Relaxed crystal structures

Ge2NbMo2Te5 (I-42m), relaxed in r2SCAN+rVV10:
{"group": "I-42m", "cell": {"a": 9.558, "c": 9.445}, "sites": [["Nb", "4e", 0, 0, 0.3371], ["Mo", "8f", 0.343, 0, 0], ["Te", "4d", 0, 0.5, 0.25], ["Te", "8g", 0.252, 0, 0.5], ["Te", "8i", 0.1637, 0.1637, 0.1583], ["Ge", "8i", 0.8377, 0.8377, 0.839]]}

KMoTe2 (P-1), relaxed in r2SCAN+rVV10:
{"group": "P-1", "cell": {"a": 7.567, "b": 7.73, "c": 8.756, "alpha": 102.51, "beta": 89.69, "gamma": 60.51}, "sites": [["K", "2i", -0.0051, 0.2749, 0.5161], ["K", "2i", 0.4777, 0.2845, 0.5131], ["Mo", "2i", 0.2476, 0.1819, -0.0077], ["Mo", "2i", 0.1925, 0.7998, 0.0041], ["Te", "2i", 0.8731, 0.0169, 0.2315], ["Te", "2i", 0.3877, 0.9639, 0.2025], ["Te", "2i", 0.8889, 0.4867, 0.1704], ["Te", "2i", 0.3876, 0.4539, 0.1544]]}

LiMo3Re3Te8 (R3), relaxed in r2SCAN+rVV10:
{"group": "R3", "cell": {"a": 10.293, "c": 11.888}, "sites": [["Li", "3a", 0, 0, 0], ["Mo", "9b", 0.8457, 0.8555, 0.4054], ["Re", "9b", 0.155, 0.1445, 0.5916], ["Te", "9b", 0.9678, 0.6705, 0.4097], ["Te", "9b", 0.0297, 0.3221, 0.5894], ["Te", "3a", 0, 0, 0.2196], ["Te", "3a", 0, 0, 0.7748]]}

LiMo3Re3Te8 (P1), relaxed in r2SCAN+rVV10:
{"group": "P1", "cell": {"a": 7.147, "b": 7.171, "c": 7.164, "alpha": 92, "beta": 94.26, "gamma": 94.44}, "sites": [["Li", "1a", 0.11, 0.965, 0.925], ["Mo", "1a", 0.249, 0.4747, 0.4518], ["Mo", "1a", 0.541, 0.318, 0.3209], ["Mo", "1a", 0.4108, 0.6137, 0.1589], ["Re", "1a", 0.7451, 0.6519, 0.3588], ["Re", "1a", 0.4521, 0.8114, 0.4884], ["Re", "1a", 0.5852, 0.5148, 0.6536], ["Te", "1a", 0.3775, 0.1744, 0.6423], ["Te", "1a", 0.7289, 0.4487, 0.0254], ["Te", "1a", 0.1123, 0.799, 0.2857], ["Te", "1a", 0.618, 0.9513, 0.179], ["Te", "1a", 0.2764, 0.6708, 0.7826], ["Te", "1a", 0.8768, 0.3394, 0.5292], ["Te", "1a", 0.1992, 0.2837, 0.119], ["Te", "1a", 0.7863, 0.8495, 0.6884]]}

Mo4SiTe8 (F-43m), relaxed in r2SCAN+rVV10:
{"group": "F-43m", "cell": {"a": 10.876}, "sites": [["Si", "4a", 0, 0, 0], ["Mo", "16e", 0.4028, 0.4028, 0.4028], ["Te", "16e", 0.6377, 0.6377, 0.6377], ["Te", "16e", 0.1371, 0.1371, 0.1371]]}
